Relaxed point defects in Zr3SiO8 (I-42m)

Each is one defect in a periodic cell, named by the atoms that it adds and removes. Nearby atoms may have rearranged, and its site needn't be the most stable one. Unless it was free, the lattice is the bulk crystal's, which may come from another functional.

F in place of one O atom (FO63Si8Zr24, charge -1), loosely relaxed in r2SCAN:
96
Lattice="-9.9327 0 0 0 -9.9327 0 -4.9663 -4.9663 10.4552" pbc="T T T"
Si -7.402 -7.459 0
Zr -9.885 -4.994 0.006
Si -2.432 -2.498 0
Zr -9.879 -0.015 0.014
O -6.401 -8.479 0.843
O -1.404 -8.454 0.867
O -8.388 -6.464 0.888
O -3.438 -6.492 0.874
O -6.394 -3.478 0.868
O -1.438 -3.497 0.885
O -8.408 -1.5 0.859
O -3.423 -1.496 0.867
O -3.979 -9.024 1.639
O -5.87 -5.904 1.679
O -0.909 -5.923 1.688
O -8.946 -4.056 1.687
O -3.988 -4.046 1.68
O -5.859 -0.963 1.666
O -0.902 -0.96 1.676
O -8.949 -9.033 1.793
Zr -4.869 -7.464 2.547
Zr -2.478 -10.018 2.616
Zr -7.338 -9.934 2.647
Zr -2.442 -4.978 2.609
Zr -9.915 -2.528 2.596
Zr -5.001 -2.546 2.632
Zr -9.994 -7.535 2.664
Zr -7.441 -5.057 2.651
O -6.446 -8.26 3.427
O -8.428 -11.471 3.503
O -3.463 -11.512 3.522
O -1.715 -8.349 3.483
O -11.49 -3.424 3.536
O -6.589 -3.416 3.527
O -8.433 -6.584 3.574
O -3.472 -6.434 3.571
O -5.88 -10.975 4.313
O -11.102 -10.902 4.336
O -3.988 -8.931 4.337
O -10.969 -5.963 4.347
O -8.982 -3.969 4.344
O -6.059 -5.883 4.372
O -4.044 -3.922 4.361
F -7.722 -9.539 4.768
Si -10.043 -9.802 5.118
Zr -2.529 -12.398 5.22
Zr -7.538 -12.338 5.214
Si -4.971 -9.918 5.232
Zr -7.443 -7.463 5.227
Zr -2.551 -7.433 5.238
Si -9.977 -4.96 5.231
Si -5.032 -4.92 5.245
O -9.161 -10.983 6.079
O -3.991 -10.906 6.125
O -11.11 -8.946 6.149
O -5.874 -8.858 6.146
O -8.977 -5.94 6.121
O -4.045 -5.941 6.109
O -10.986 -3.952 6.088
O -6.023 -3.915 6.127
O -11.588 -11.499 6.947
O -6.564 -11.404 6.883
O -8.449 -8.383 6.905
O -3.454 -8.331 6.945
O -11.511 -6.465 6.9
O -6.565 -6.492 6.922
O -8.425 -3.389 6.895
O -3.488 -3.419 6.919
Zr -5.02 -12.373 7.822
Zr -9.972 -12.33 7.787
Zr -12.426 -9.878 7.831
Zr -9.976 -7.404 7.822
Zr -5.009 -7.411 7.842
Zr -12.424 -4.909 7.844
Zr -7.468 -4.903 7.829
Zr -7.464 -9.866 7.854
O -10.829 -13.958 8.732
O -5.871 -13.971 8.757
O -13.942 -10.894 8.777
O -8.956 -10.876 8.778
O -10.837 -8.993 8.764
O -5.884 -9.003 8.782
O -13.924 -5.912 8.777
O -8.956 -5.93 8.769
O -8.377 -13.453 9.566
O -13.373 -13.438 9.606
O -11.37 -11.428 9.577
O -6.413 -11.444 9.563
O -13.363 -8.484 9.585
O -8.392 -8.47 9.58
O -11.378 -6.469 9.559
O -6.389 -6.478 9.579
Si -7.396 -12.448 10.447
Si -12.375 -7.463 10.447
Zr -9.893 -4.979 10.43
Zr -9.906 -9.928 10.451

F in place of one O atom (FO63Si8Zr24, charge -3), loosely relaxed in r2SCAN:
96
Lattice="-9.9327 0 0 0 -9.9327 0 -4.9663 -4.9663 10.4552" pbc="T T T"
Si -2.341 -7.557 0.038
Zr -9.807 -5.076 0.041
Si -2.342 -2.554 0.023
Zr -9.781 -0.049 0.04
O -6.29 -8.502 0.814
O -8.225 -6.418 0.835
O -6.292 -3.506 0.837
O -8.286 -1.508 0.841
O -1.367 -8.572 0.925
O -3.346 -6.552 0.901
O -1.359 -3.575 0.898
O -3.322 -1.537 0.867
O -3.923 -9.091 1.643
O -10.715 -1.055 1.65
O -8.84 -9.015 1.725
O -0.823 -6.031 1.697
O -5.766 -5.94 1.674
O -8.879 -4.083 1.689
O -3.919 -4.074 1.683
O -5.794 -0.998 1.66
Zr -7.301 -9.962 2.608
Zr -2.321 -10.029 2.596
Zr -4.796 -7.549 2.567
Zr -7.372 -5.139 2.621
Zr -2.355 -5.088 2.574
Zr -9.913 -2.631 2.626
Zr -4.966 -2.6 2.632
Zr -10.03 -7.745 2.88
O -6.472 -8.217 3.367
O -8.464 -11.453 3.477
O -3.532 -11.434 3.524
O -2.012 -8.186 3.462
O -11.588 -3.425 3.5
O -6.64 -3.384 3.483
O -8.488 -6.524 3.554
O -3.617 -6.281 3.624
O -6.001 -10.905 4.338
O -11.048 -5.874 4.342
O -11.199 -10.99 4.363
O -4.149 -8.827 4.405
O -6.164 -5.796 4.392
O -9.08 -3.886 4.365
O -4.17 -3.818 4.41
F -7.911 -9.403 4.633
Si -10.162 -9.794 5.006
Zr -2.634 -12.371 5.204
Zr -7.602 -12.303 5.193
Zr -7.542 -7.399 5.199
Zr -2.646 -7.378 5.236
Si -10.052 -4.902 5.238
Si -5.073 -9.877 5.261
Si -5.111 -4.877 5.262
O -9.224 -10.944 6.008
O -4.091 -10.888 6.122
O -11.214 -8.994 6.126
O -4.141 -5.893 6.137
O -9.042 -5.84 6.144
O -11.069 -3.913 6.099
O -6.017 -8.88 6.193
O -6.104 -3.878 6.153
O -6.629 -11.394 6.908
O -8.481 -8.355 6.91
O -11.582 -6.436 6.895
O -3.547 -3.405 6.937
O -8.474 -3.336 6.898
O -11.674 -11.49 6.958
O -3.536 -8.311 6.96
O -6.625 -6.456 6.953
Zr -10.019 -12.25 7.749
Zr -5.068 -12.339 7.826
Zr -12.435 -9.811 7.824
Zr -10.013 -7.356 7.758
Zr -7.492 -4.833 7.829
Zr -7.444 -9.781 7.854
Zr -5.063 -7.351 7.853
Zr -12.411 -4.836 7.858
O -10.746 -13.967 8.701
O -10.771 -9.011 8.726
O -5.818 -14.009 8.756
O -13.895 -10.928 8.776
O -8.887 -10.901 8.768
O -5.809 -9.042 8.791
O -8.898 -5.976 8.769
O -13.861 -5.931 8.79
O -11.3 -6.496 9.536
O -13.263 -13.468 9.604
O -8.28 -13.52 9.598
O -11.261 -11.464 9.552
O -6.318 -11.537 9.606
O -13.268 -8.528 9.599
O -8.287 -8.538 9.608
O -6.293 -6.55 9.6
Si -12.263 -12.446 10.444
Zr -9.828 -9.951 10.444
Si -12.285 -7.49 10.434
Zr -9.814 -5.018 10.432

F in place of one O atom (FO63Si8Zr24, charge -2, atomic moments summing to 0.7 μB), loosely relaxed in r2SCAN:
96
Lattice="-9.9327 0 0 0 -9.9327 0 -4.9663 -4.9663 10.4552" pbc="T T T"
Si -2.367 -7.523 0.016
Zr -9.826 -5.045 0.024
Si -2.365 -2.529 0.013
Zr -9.81 -0.037 0.028
O -6.316 -8.483 0.827
O -6.316 -3.485 0.848
O -1.369 -8.517 0.901
O -3.378 -6.526 0.883
O -8.278 -6.437 0.855
O -1.379 -3.541 0.895
O -8.334 -1.514 0.85
O -3.348 -1.511 0.86
O -3.936 -9.062 1.631
O -8.869 -9.028 1.745
O -0.853 -5.985 1.7
O -5.801 -5.917 1.683
O -8.894 -4.077 1.679
O -3.936 -4.06 1.678
O -5.812 -0.981 1.667
O -0.828 -1.009 1.675
Zr -4.833 -7.524 2.548
Zr -2.41 -10.055 2.599
Zr -7.312 -9.959 2.632
Zr -7.408 -5.127 2.636
Zr -2.39 -5.045 2.591
Zr -9.905 -2.604 2.604
Zr -5.003 -2.598 2.63
Zr -10.021 -7.672 2.776
O -6.461 -8.239 3.396
O -8.462 -11.461 3.491
O -3.523 -11.481 3.515
O -1.898 -8.278 3.483
O -11.549 -3.419 3.515
O -6.638 -3.406 3.501
O -8.469 -6.569 3.567
O -3.562 -6.357 3.596
O -5.966 -10.945 4.328
O -11.031 -5.919 4.347
O -9.051 -3.935 4.347
O -11.206 -10.926 4.353
O -4.092 -8.886 4.366
O -6.139 -5.827 4.39
O -4.128 -3.87 4.385
F -7.835 -9.457 4.702
Si -10.121 -9.801 5.048
Zr -2.601 -12.389 5.208
Zr -7.591 -12.32 5.203
Si -5.041 -9.903 5.246
Zr -7.486 -7.428 5.219
Zr -2.62 -7.408 5.235
Si -10.032 -4.936 5.233
Si -5.089 -4.896 5.259
O -9.224 -10.983 6.023
O -4.066 -10.911 6.119
O -11.159 -8.958 6.137
O -9.032 -5.899 6.132
O -4.117 -5.925 6.122
O -11.046 -3.935 6.091
O -6.077 -3.892 6.147
O -5.962 -8.878 6.178
O -6.618 -11.402 6.902
O -8.481 -8.375 6.905
O -3.508 -8.332 6.944
O -11.561 -6.454 6.902
O -8.465 -3.37 6.892
O -3.529 -3.418 6.925
O -11.649 -11.493 6.953
O -6.606 -6.473 6.953
Zr -9.999 -12.272 7.761
Zr -5.047 -12.344 7.817
Zr -12.422 -9.829 7.831
Zr -9.995 -7.365 7.789
Zr -5.031 -7.366 7.849
Zr -7.473 -4.851 7.833
Zr -7.437 -9.802 7.856
Zr -12.405 -4.857 7.854
O -10.766 -13.961 8.711
O -10.787 -9 8.741
O -5.826 -13.99 8.758
O -13.903 -10.915 8.774
O -8.904 -10.885 8.766
O -5.825 -9.022 8.791
O -8.91 -5.956 8.77
O -13.873 -5.923 8.785
O -11.322 -6.48 9.548
O -13.289 -13.459 9.603
O -8.304 -13.493 9.581
O -6.346 -11.493 9.588
O -11.289 -11.448 9.56
O -13.291 -8.511 9.588
O -8.315 -8.507 9.594
O -6.311 -6.52 9.597
Si -12.292 -12.436 10.446
Zr -9.852 -9.938 10.446
Si -12.312 -7.478 10.439
Zr -9.841 -5.003 10.427

F in place of one O atom (FO63Si8Zr24, atomic moments summing to 0.8 μB), loosely relaxed in r2SCAN:
96
Lattice="-9.9327 0 0 0 -9.9327 0 -4.9663 -4.9663 10.4552" pbc="T T T"
Zr -9.902 -9.908 0.008
Si -7.431 -7.435 0.012
O -6.431 -8.436 0.889
O -1.445 -8.392 0.869
O -8.442 -6.445 0.891
O -3.451 -6.41 0.867
O -6.394 -3.445 0.864
O -1.432 -3.428 0.875
O -8.391 -1.452 0.87
O -3.431 -1.445 0.877
O -3.997 -8.96 1.675
O -5.901 -5.901 1.686
O -0.942 -5.849 1.656
O -8.947 -4.005 1.673
O -3.997 -4.008 1.668
O -5.848 -0.945 1.657
O -0.911 -0.917 1.703
O -8.981 -8.99 1.752
Zr -10.001 -7.41 2.544
Zr -7.405 -10.006 2.554
Zr -2.504 -9.958 2.61
Zr -5.021 -7.473 2.638
Zr -2.513 -4.993 2.619
Zr -9.949 -2.512 2.605
Zr -4.985 -2.52 2.609
Zr -7.476 -5.033 2.653
O -8.417 -11.465 3.549
O -3.439 -11.503 3.535
O -6.568 -8.458 3.537
O -8.448 -6.597 3.539
O -3.415 -6.557 3.53
O -11.487 -3.45 3.534
O -6.536 -3.436 3.537
O -11.444 -8.434 3.551
O -10.982 -10.998 4.347
O -5.969 -10.962 4.337
O -3.981 -8.975 4.345
O -10.952 -5.983 4.336
O -5.918 -5.955 4.286
O -8.962 -4.005 4.341
O -3.966 -3.991 4.33
F -9.072 -9.097 4.423
Si -4.977 -9.968 5.238
Zr -2.494 -7.467 5.217
Si -9.956 -4.994 5.239
Si -4.96 -4.984 5.216
Zr -7.451 -2.514 5.216
Zr -2.509 -2.526 5.226
Zr -7.398 -7.409 5.268
Si -10.078 -10.097 5.356
O -8.954 -10.993 6.121
O -3.979 -10.981 6.103
O -10.969 -8.968 6.118
O -3.958 -5.972 6.096
O -10.963 -3.993 6.105
O -5.948 -3.98 6.096
O -5.943 -9.001 6.164
O -8.995 -5.968 6.162
O -6.522 -11.501 6.911
O -11.427 -11.442 6.879
O -8.417 -8.435 6.898
O -3.419 -8.413 6.9
O -11.486 -6.539 6.911
O -8.393 -3.441 6.899
O -3.413 -3.431 6.925
O -6.472 -6.491 6.952
Zr -4.947 -12.391 7.838
Zr -7.396 -9.907 7.841
Zr -9.887 -7.409 7.838
Zr -4.923 -7.431 7.842
Zr -12.373 -4.968 7.84
Zr -7.411 -4.946 7.845
Zr -9.893 -12.403 7.851
Zr -12.385 -9.914 7.856
O -10.847 -13.937 8.773
O -5.879 -13.929 8.776
O -13.934 -10.854 8.772
O -8.969 -10.852 8.762
O -10.844 -8.971 8.764
O -5.878 -8.955 8.79
O -13.927 -5.886 8.772
O -8.95 -5.885 8.788
O -13.394 -13.402 9.602
O -8.416 -13.38 9.567
O -11.406 -11.4 9.581
O -6.426 -11.379 9.559
O -13.374 -8.421 9.568
O -8.407 -8.415 9.571
O -11.381 -6.422 9.558
O -6.413 -6.409 9.581
Zr -9.883 -14.876 10.447
Si -7.424 -12.373 10.442
Zr -14.871 -9.888 10.448
Si -12.368 -7.426 10.443
Zr -9.913 -9.916 10.451
Si -7.411 -7.415 10.45

F in place of one O atom (FO127Si16Zr48, charge +1), relaxed in r2SCAN:
192
Lattice="9.9327 9.9327 0 -9.9327 9.9327 0 0 9.9327 10.4552" pbc="T T T"
Si -2.471 2.48 0.007
Si 2.483 7.446 0.003
Si -7.453 7.462 0.007
Zr 0.003 9.936 0.001
Zr 4.971 9.935 0.002
Si -7.474 12.392 0.019
Si -2.488 12.416 0.003
Si 2.485 12.418 0.007
Zr -4.974 14.892 0.009
Zr 0.002 14.904 0.002
Si -2.493 17.373 0.005
O 1.435 3.415 0.918
O 3.478 6.447 0.889
O -1.482 6.459 0.874
O 1.483 8.442 0.881
O -3.475 8.451 0.874
O 6.464 8.453 0.888
O -6.518 11.368 0.919
O -1.491 11.416 0.881
O 3.49 11.423 0.885
O 8.497 11.433 0.881
O -3.486 13.411 0.889
O 1.49 13.423 0.885
O 6.458 13.41 0.884
O -1.481 16.397 0.888
O 3.476 16.39 0.884
O 1.498 18.43 0.88
O -0.965 4.051 1.69
O -4.024 5.909 1.661
O 0.944 5.891 1.685
O -5.883 8.968 1.691
O -0.941 8.992 1.681
O 4.03 8.994 1.683
F -9.006 10.859 1.75
O -4.043 10.877 1.686
O 0.945 10.879 1.684
O 5.925 10.878 1.688
O -5.921 13.945 1.684
O -0.939 13.963 1.683
O 4.031 13.964 1.69
O -4.025 15.841 1.687
O 0.945 15.858 1.688
O -0.909 18.957 1.68
Zr 0.002 7.448 2.605
Zr -2.485 9.935 2.606
Zr 2.486 9.936 2.615
Zr -4.949 12.433 2.625
Zr 0.003 12.42 2.616
Zr 4.969 12.417 2.618
Zr -7.433 14.917 2.625
Zr -2.475 14.91 2.617
Zr 2.484 14.903 2.617
Zr 7.42 14.915 2.616
Zr -4.956 17.391 2.617
Zr 0.002 17.391 2.619
Zr 4.982 17.353 2.616
Zr -2.475 19.868 2.62
Zr -0.047 2.599 2.684
Zr -7.335 9.886 2.685
O -1.54 6.5 3.544
O -3.433 8.393 3.544
O 1.543 8.391 3.538
O -1.543 11.476 3.539
O 1.543 13.363 3.55
O -1.533 16.449 3.547
O -3.416 18.333 3.548
O 1.553 18.325 3.548
O -1.54 21.418 3.548
O -6.502 11.488 3.559
O 3.43 11.475 3.55
O -8.378 13.364 3.558
O -3.417 13.371 3.55
O 6.517 13.361 3.553
O -6.494 16.448 3.551
O 3.428 16.45 3.554
O 1.012 5.964 4.345
O -0.999 8.934 4.341
O 3.971 8.937 4.349
O -3.969 10.945 4.345
O -0.995 13.904 4.349
O 8.984 13.877 4.327
O 5.96 15.893 4.334
O -0.991 18.875 4.339
O 3.944 18.917 4.328
O 1 20.865 4.336
O 1.001 10.934 4.352
O 5.967 10.933 4.357
O -5.956 13.91 4.351
O 3.968 13.9 4.351
O -3.96 15.906 4.352
O 1 15.899 4.357
Zr -2.481 7.452 5.223
Zr 2.489 7.457 5.227
Si -0.001 9.932 5.223
Si -4.964 9.955 5.229
Zr -2.476 12.422 5.227
Zr 2.481 12.414 5.234
Si -9.911 14.901 5.229
Si -4.958 14.908 5.233
Si 0 14.899 5.234
Si 4.965 14.897 5.229
Zr -2.481 17.384 5.231
Zr 2.472 17.368 5.245
Si -4.966 19.866 5.234
Si 0.005 19.871 5.225
Zr -2.496 22.337 5.244
Zr 2.488 22.354 5.243
O 0.998 8.931 6.099
O -1.001 10.931 6.1
O 3.968 10.928 6.119
O -3.963 13.907 6.113
O 0.995 13.899 6.118
O 5.967 13.903 6.109
O -5.958 15.903 6.113
O -0.998 15.899 6.11
O 3.971 15.899 6.109
O 8.939 15.889 6.096
O -3.967 18.867 6.11
O 1 18.866 6.104
O 5.956 18.872 6.095
O -0.998 20.866 6.105
O 3.967 20.873 6.114
O 1.007 23.833 6.114
O -1.546 8.386 6.903
O -3.431 11.477 6.905
O 1.543 11.475 6.934
O -6.503 13.363 6.915
O -1.541 13.358 6.912
O 3.426 13.358 6.918
O -8.388 16.434 6.904
O -3.421 16.444 6.912
O 1.54 16.435 6.92
O 6.507 16.439 6.909
O -6.507 18.325 6.912
O -1.537 18.329 6.905
O 3.429 18.327 6.903
O -3.429 21.405 6.92
O 1.54 21.405 6.914
O -1.538 23.295 6.903
Zr -4.966 12.419 7.846
Zr -0.012 12.414 7.845
Zr -7.446 14.899 7.845
Zr -2.485 14.902 7.841
Zr 7.438 14.89 7.845
Zr -4.964 17.38 7.84
Zr -0.003 17.387 7.843
Zr 4.957 17.37 7.844
Zr 9.928 17.359 7.819
Zr -7.451 19.854 7.845
Zr -2.479 19.862 7.844
Zr 2.486 19.865 7.845
Zr 7.426 19.86 7.819
Zr -0.001 22.351 7.845
Zr 2.474 14.889 7.852
Zr -4.975 22.34 7.851
O -0.962 10.859 8.753
O 0.947 13.937 8.791
O -4.023 13.955 8.775
O -5.911 15.843 8.775
O -0.937 15.839 8.77
O 4.018 15.828 8.778
O -9.007 18.904 8.753
O -4.028 18.928 8.77
O 0.945 18.924 8.773
O 5.906 18.913 8.771
O -5.928 20.813 8.792
O -0.942 20.811 8.773
O 4.03 20.806 8.776
O -4.037 23.884 8.779
O 0.94 23.895 8.776
O -0.953 25.772 8.771
O 1.444 11.376 9.63
O -1.481 13.413 9.575
O 3.459 13.393 9.605
O -3.48 16.385 9.568
O 1.483 16.376 9.581
O 6.445 16.378 9.581
O -6.454 18.385 9.576
O -1.484 18.383 9.563
O 3.482 18.372 9.575
O 8.443 18.376 9.58
O -3.49 21.349 9.582
O 6.466 21.34 9.586
O 1.488 21.354 9.58
O -1.494 23.349 9.576
O 3.482 23.347 9.578
O 1.475 26.331 9.585
Zr -0.003 14.904 10.449
Si -2.481 17.385 10.445
Zr 9.879 19.812 10.389
Zr -4.963 19.862 10.45
Zr 4.96 24.826 10.445
